Relaxed point defects in Ta2O5 (C2/m)

Each is one defect in a periodic cell, named by the atoms that it adds and removes. Nearby atoms may have rearranged, and its site needn't be the most stable one. Unless it was free, the lattice is the bulk crystal's, which may come from another functional.

One O vacancy (O119Ta48, charge +2), loosely relaxed in r2SCAN:
167
Lattice="0 11.4236 0 -14.334 5.7118 0.0617 4.2369 5.7118 14.4404" pbc="T T T"
O -1.892 3.673 0.023
O -5.943 3.811 0.043
O -5.944 7.609 0.044
O -1.892 7.755 0.024
O -8.379 5.712 0.076
O -12.448 9.524 0.054
O -8.377 9.519 0.062
O -12.448 13.327 0.054
O -8.376 13.328 0.062
Ta -1.876 11.424 1.71
Ta -5.737 3.805 1.933
Ta -1.881 3.783 1.901
Ta -5.737 7.617 1.934
Ta -1.881 7.645 1.901
Ta -5.731 11.423 1.891
Ta -12.451 17.137 1.939
O -3.94 3.78 1.958
Ta -8.56 5.712 1.976
O -1.991 5.713 2.039
O -3.94 7.645 1.958
Ta -12.44 9.517 1.963
Ta -8.557 9.522 1.963
O -3.922 11.423 2
Ta -12.441 13.333 1.963
Ta -8.557 13.325 1.963
O -0.004 3.764 2.133
O -10.349 5.712 2.055
O -6.253 5.711 2.087
O -12.236 7.612 2.132
O -8.009 7.618 2.108
O -0.004 7.662 2.133
O -10.348 9.536 2.055
O -6.255 9.522 2.069
O -12.283 11.425 2.148
O -7.992 11.424 2.089
O -0.01 11.423 2.109
O -10.348 13.31 2.055
O -6.255 13.324 2.069
O -12.234 15.237 2.132
O -8.009 15.23 2.107
O -2.021 9.6 2.31
O -2.021 13.249 2.307
O -8.375 5.712 4.046
O -5.713 7.617 4.036
O -8.383 9.524 4.038
O -5.753 11.423 4.001
O -8.383 13.323 4.038
O -5.713 15.228 4.035
O -2.17 3.874 4.08
O -2.171 7.551 4.081
O -12.351 9.512 4.086
O -12.351 13.339 4.086
O -12.346 17.137 4.072
Ta -1.918 3.844 5.82
Ta -5.798 7.618 5.818
Ta -1.918 7.578 5.821
Ta -8.581 9.515 5.825
Ta -5.824 11.423 5.774
O -0.106 11.423 5.834
Ta -8.581 13.332 5.825
Ta -5.798 15.227 5.817
Ta -12.36 17.136 5.839
Ta -8.552 17.135 5.831
Ta -12.43 9.511 5.857
Ta -12.43 13.338 5.857
O -0.052 3.806 5.997
O -6.288 5.711 5.999
O -0.052 7.616 5.998
O -10.373 9.502 6.025
O -6.288 9.524 5.99
O -10.373 13.345 6.024
O -6.288 13.322 5.99
O -10.359 17.135 6.021
O -8.011 7.615 6.183
O -8.02 11.423 6.179
Ta -1.889 11.423 6.176
O -8.011 15.231 6.182
O -3.976 11.423 6.277
O -4.003 7.627 6.427
O -1.981 9.512 6.42
O -12.294 11.424 6.381
O -1.981 13.333 6.417
O -12.321 15.247 6.378
O -4.003 15.219 6.426
O -12.321 19.025 6.378
O -1.985 5.711 6.474
O -8.148 9.52 8.035
O -8.148 13.327 8.034
O -8.133 17.136 8.042
O 2.17 3.796 8.082
O -6.094 7.634 8.11
O 2.17 7.628 8.082
O -6.096 11.424 8.093
O 2.128 11.424 8.08
O -6.094 15.213 8.109
O -1.95 11.423 8.176
O -2.085 7.607 8.338
O -2.085 15.238 8.336
O 0.244 5.711 8.44
O 0.247 9.488 8.463
O -3.763 9.556 8.51
O -10.083 11.425 8.468
O -3.762 13.291 8.509
O 0.247 13.36 8.463
O -10.078 15.246 8.482
O -3.828 17.135 8.538
O -10.078 19.026 8.483
Ta 2.315 5.712 8.554
Ta 2.326 9.529 8.631
Ta 2.326 13.319 8.632
Ta -1.534 5.711 8.695
Ta -4.308 7.62 8.706
Ta -1.525 9.458 8.733
Ta -8.211 11.424 8.658
Ta -4.347 11.423 8.727
Ta -1.526 13.388 8.734
Ta -8.197 15.231 8.67
Ta -4.308 15.226 8.705
Ta -8.197 19.04 8.671
O 2.212 5.714 10.338
O 2.235 9.565 10.407
O -7.942 11.424 10.397
O 2.235 13.284 10.407
O -7.957 15.229 10.412
O -7.957 19.042 10.412
O -4.36 7.648 10.487
O -1.701 9.562 10.499
O -4.405 11.424 10.496
O -1.7 13.283 10.5
O -4.359 15.198 10.486
O -1.705 17.133 10.479
O 2.143 7.618 12.286
O -8.049 9.519 12.341
O -10.089 11.424 12.296
O -8.05 13.33 12.342
O 2.143 15.232 12.284
O -8.059 17.137 12.34
Ta 2.362 5.713 12.368
O -2.07 7.62 12.417
O -2.083 11.423 12.439
O -10.101 15.23 12.385
O -2.07 15.226 12.418
O -3.818 17.135 12.438
O 0.257 17.137 12.423
O -10.101 19.045 12.386
O -3.82 9.523 12.455
O 0.253 9.526 12.474
Ta 2.35 9.512 12.54
O 2.158 11.425 12.451
O -3.82 13.324 12.455
O 0.253 13.325 12.477
Ta 2.35 13.338 12.541
Ta -1.527 17.135 12.547
Ta -1.534 9.522 12.601
Ta -8.197 11.425 12.588
O -6.138 11.423 12.581
Ta -4.345 11.424 12.642
Ta -1.534 13.325 12.602
Ta -8.208 15.235 12.609
O -6.137 15.237 12.569
Ta -4.347 15.232 12.619
Ta -8.208 19.04 12.609
O -6.137 19.034 12.569
Ta -4.347 19.039 12.619
O 2.362 17.135 14.328
O -8.241 11.425 14.474
O -1.663 17.134 14.454

One O vacancy (O119Ta48), loosely relaxed in r2SCAN:
167
Lattice="0 11.4236 0 -14.334 5.7118 0.0617 4.2369 5.7118 14.4404" pbc="T T T"
O -1.881 3.716 0.027
O -1.884 7.714 0.024
O -5.89 11.398 0.041
O -8.296 5.704 0.061
O -8.385 9.503 0.053
O -8.396 13.322 0.062
Ta -5.74 7.612 1.847
Ta -1.861 11.435 1.776
Ta -5.736 3.804 1.91
O -3.939 3.79 1.936
Ta -1.878 3.797 1.916
O -10.339 5.713 1.947
O -3.942 7.642 1.925
Ta -1.887 7.646 1.915
Ta -5.715 11.418 1.931
Ta -12.445 17.14 1.949
Ta -8.547 5.708 1.952
Ta -12.431 9.521 1.961
Ta -8.546 9.52 1.954
O -6.253 9.514 2.05
O -3.907 11.433 1.997
Ta -12.44 13.334 1.964
Ta -8.552 13.321 1.96
O 0.008 3.788 2.122
O -6.248 5.709 2.069
O -2.002 5.724 2.087
O -12.228 7.617 2.123
O -8.001 7.614 2.082
O 0.001 7.649 2.129
O -10.339 9.534 2.051
O -12.261 11.427 2.135
O -7.989 11.419 2.089
O -10.345 13.313 2.061
O -6.254 13.319 2.06
O -12.23 15.237 2.115
O -8.007 15.225 2.096
O -2.016 9.581 2.249
O 0.007 11.432 2.179
O -2.012 13.289 2.275
O -8.409 5.712 4.018
O -5.713 7.619 3.999
O -8.378 9.516 4.023
O -5.706 11.418 4.034
O -8.377 13.323 4.029
O -5.721 15.222 4.018
O -12.184 17.132 4.045
O -2.149 3.889 4.084
O -2.148 7.626 4.115
O -12.341 9.524 4.081
O -12.35 13.339 4.085
O -0.006 11.461 5.648
Ta -1.906 3.856 5.833
Ta -5.792 7.626 5.782
Ta -8.563 9.526 5.815
Ta -5.756 11.424 5.833
Ta -8.565 13.324 5.821
Ta -5.793 15.227 5.807
Ta -12.357 17.144 5.812
Ta -8.541 17.137 5.817
Ta -1.908 7.66 5.868
Ta -12.419 9.519 5.858
Ta -1.826 11.47 5.898
Ta -12.423 13.347 5.863
O -0.03 3.816 5.998
O -6.291 5.714 5.967
O -0.031 7.647 6.016
O -10.357 9.526 6.018
O -6.291 9.523 5.982
O -10.359 13.347 6.021
O -6.285 13.324 5.986
O -10.329 17.139 6.056
O -8.012 7.618 6.169
O -8.03 11.425 6.177
O -8.012 15.23 6.176
O -4.009 7.641 6.407
O -12.282 11.435 6.39
O -3.968 11.423 6.415
O -1.995 13.351 6.403
O -4.005 15.242 6.401
O -12.298 15.254 6.376
O -12.278 19.038 6.364
O -1.962 5.746 6.456
O -1.938 9.589 6.521
O -8.155 9.516 8.032
O -8.151 13.33 8.033
O -8.145 17.134 8.032
O 2.171 3.807 8.085
O -6.108 7.597 8.097
O 2.161 7.636 8.091
O -6.118 11.417 8.063
O 2.167 11.431 8.068
O -6.092 15.23 8.095
O -2.104 7.61 8.311
O -2.09 15.215 8.293
O 0.251 13.297 8.421
O 0.24 5.712 8.452
O 0.234 9.574 8.491
O -10.079 11.432 8.491
O -3.841 13.304 8.516
O -10.09 15.239 8.499
O -3.808 17.119 8.514
O -10.087 19.036 8.491
Ta 2.31 5.719 8.576
O -3.867 9.498 8.557
Ta 2.29 9.541 8.635
Ta -1.547 13.247 8.609
Ta 2.296 13.324 8.627
Ta -1.551 5.697 8.692
Ta -4.323 7.594 8.709
Ta -1.561 9.524 8.741
Ta -8.188 11.422 8.655
Ta -8.212 15.233 8.66
Ta -4.299 15.211 8.702
Ta -8.209 19.037 8.661
Ta -4.342 11.403 8.79
O -2.253 11.368 8.872
O 2.213 5.714 10.364
O 2.234 9.565 10.416
O -7.917 11.419 10.399
O 2.227 13.301 10.407
O -1.658 13.422 10.432
O -7.96 15.232 10.406
O -7.962 19.038 10.407
O -4.386 7.575 10.5
O -1.668 9.292 10.526
O -4.37 15.227 10.491
O -1.712 17.135 10.488
O -4.594 11.421 10.552
O 2.134 7.62 12.313
O -8.054 9.521 12.336
O -10.1 11.426 12.3
O -2.086 11.403 12.337
O -8.051 13.324 12.331
O 2.139 15.237 12.325
O -8.069 17.134 12.339
Ta 2.351 5.717 12.415
O -3.836 9.51 12.442
O 2.171 11.427 12.436
O -3.828 13.31 12.431
O 0.26 13.311 12.442
O -10.1 15.217 12.388
O -2.085 15.224 12.436
O -10.103 19.052 12.376
O -2.091 7.593 12.496
O 0.257 9.542 12.494
Ta 2.346 9.517 12.548
Ta -1.533 13.317 12.469
Ta 2.346 13.337 12.546
O -3.826 17.122 12.464
O 0.255 17.136 12.45
Ta -1.536 9.508 12.562
Ta -8.209 11.424 12.597
Ta -4.362 11.412 12.636
Ta -8.208 15.231 12.6
O -6.142 15.226 12.568
Ta -4.348 15.218 12.603
Ta -1.535 17.126 12.57
Ta -8.212 19.04 12.602
O -6.148 19.028 12.579
Ta -4.352 19.027 12.61
O -6.157 11.417 12.719
O -1.693 13.294 14.408
O 2.401 17.154 14.38
O -1.717 9.527 14.464
O -8.311 11.429 14.481
O -8.204 15.233 14.489
O -8.217 19.039 14.491

One O vacancy (O119Ta48, charge +1, atomic moments summing to 0.5 μB), relaxed in r2SCAN:
167
Lattice="0 11.4236 0 -14.334 5.7118 0.0617 4.2369 5.7118 14.4404" pbc="T T T"
O -8.358 5.712 0.042
O -12.516 5.712 0.094
O -12.45 9.512 0.066
O -8.384 9.505 0.061
O -12.451 13.336 0.066
O -8.384 13.343 0.06
Ta -5.756 3.812 1.894
O -3.965 3.816 1.94
Ta -1.894 3.808 1.884
Ta -8.583 5.712 1.916
Ta -5.756 7.612 1.894
O -3.965 7.609 1.941
Ta -1.894 7.614 1.884
Ta -5.751 11.424 1.882
O -3.959 11.425 1.907
Ta -1.888 11.423 1.881
O -10.372 5.712 1.95
Ta -12.453 9.52 1.979
Ta -8.566 9.519 1.959
Ta -12.453 13.328 1.979
Ta -8.567 13.329 1.959
Ta -12.46 17.136 2.01
O -0.007 3.809 2.128
O -6.304 5.712 2.101
O -2.049 5.712 2.144
O -8.031 7.607 2.115
O -0.007 7.614 2.129
O -10.354 9.517 2.052
O -6.272 9.515 2.062
O -2.05 9.521 2.143
O -8.022 11.424 2.089
O -10.354 13.328 2.051
O -6.272 13.332 2.062
O -2.05 13.326 2.144
O -8.032 15.241 2.115
O -12.264 7.615 2.189
O -12.255 11.424 2.155
O -0.009 11.424 2.237
O -12.263 15.232 2.189
O -5.727 7.6 4.027
O -8.385 9.527 4.036
O -5.726 11.423 4.011
O -8.386 13.322 4.035
O -5.727 15.247 4.027
O -2.136 3.81 4.089
O -8.682 5.713 4.065
O -2.135 7.615 4.089
O -12.335 9.532 4.099
O -2.253 11.423 4.078
O -12.334 13.315 4.099
O -12.169 17.135 4.162
Ta -1.889 3.806 5.83
Ta -5.771 7.631 5.811
Ta -1.888 7.617 5.83
Ta -8.565 9.526 5.824
Ta -5.816 11.424 5.792
Ta -2.011 11.423 5.814
Ta -8.564 13.323 5.824
Ta -5.772 15.218 5.81
Ta -8.465 17.136 5.825
Ta -12.407 9.519 5.872
O -0.08 11.425 5.906
Ta -12.406 13.328 5.872
Ta -12.556 17.135 5.904
O -0.011 3.765 6.016
O -6.313 5.712 6.006
O -0.01 7.657 6.016
O -10.349 9.538 6.041
O -6.283 9.515 5.983
O -10.349 13.31 6.042
O -6.283 13.332 5.983
O -8.028 7.608 6.162
O -8.003 11.424 6.172
O -8.027 15.24 6.161
O -3.986 7.618 6.398
O -1.967 9.531 6.448
O -12.279 11.424 6.394
O -4.024 11.423 6.407
O -1.968 13.315 6.448
O -3.986 15.23 6.397
O -12.188 15.258 6.372
O -12.188 19.013 6.372
O -1.932 5.712 6.453
O -8.127 9.519 8.039
O 2.25 11.423 8.02
O -8.126 13.33 8.039
O 2.181 3.8 8.1
O -6.08 7.61 8.088
O 2.18 7.623 8.1
O -6.092 11.424 8.095
O -6.079 15.238 8.088
O -8.143 17.136 8.053
O -2.07 7.621 8.317
O -2.089 11.424 8.314
O -2.07 15.227 8.317
O 0.274 9.571 8.427
O 0.274 13.278 8.428
O 0.266 5.712 8.46
O -3.803 9.522 8.521
O -10.063 11.425 8.495
O -3.803 13.326 8.52
O -10.054 15.231 8.495
O -3.794 17.136 8.513
O -10.054 19.042 8.494
Ta 2.329 5.711 8.625
Ta 2.341 9.516 8.621
Ta 2.341 13.331 8.621
Ta -1.522 5.712 8.676
Ta -4.288 7.616 8.709
Ta -1.517 9.528 8.671
Ta -8.184 11.425 8.682
Ta -4.305 11.424 8.707
Ta -1.517 13.32 8.67
Ta -8.175 15.229 8.68
Ta -4.288 15.232 8.709
Ta -8.175 19.044 8.68
O 2.24 5.711 10.4
O 2.242 9.537 10.395
O -7.945 11.423 10.424
O 2.243 13.309 10.394
O -7.937 15.222 10.422
O -7.937 19.049 10.422
O -4.37 7.613 10.491
O -1.684 9.519 10.461
O -4.393 11.425 10.49
O -1.685 13.327 10.461
O -4.37 15.236 10.491
O -1.702 17.136 10.469
O 2.148 7.615 12.34
O 2.148 15.232 12.34
O -2.08 7.618 12.413
O -8.053 9.524 12.373
O -3.829 9.521 12.434
O -10.097 11.424 12.356
O -2.082 11.424 12.395
O 2.151 11.424 12.351
O -8.053 13.324 12.373
O -3.829 13.327 12.434
O -10.096 15.228 12.371
O -2.08 15.229 12.412
O -8.057 17.136 12.363
O -3.829 17.136 12.449
O -10.096 19.043 12.371
Ta 2.352 5.711 12.521
Ta -1.536 9.522 12.544
O 0.252 9.521 12.458
Ta 2.35 9.519 12.526
Ta -1.536 13.325 12.544
O 0.252 13.329 12.457
Ta 2.35 13.327 12.526
Ta -1.536 17.136 12.541
O 0.254 17.137 12.469
Ta -8.219 11.424 12.647
O -6.148 11.423 12.603
Ta -4.356 11.424 12.592
Ta -8.21 15.23 12.622
O -6.141 15.232 12.573
Ta -4.351 15.231 12.613
Ta -8.21 19.042 12.623
O -6.141 19.038 12.573
Ta -4.351 19.04 12.613
O -1.719 9.54 14.45
O 2.35 9.516 14.439
O -1.718 13.307 14.45
O 2.35 13.33 14.439
O -1.729 17.135 14.443
O 2.396 17.135 14.442
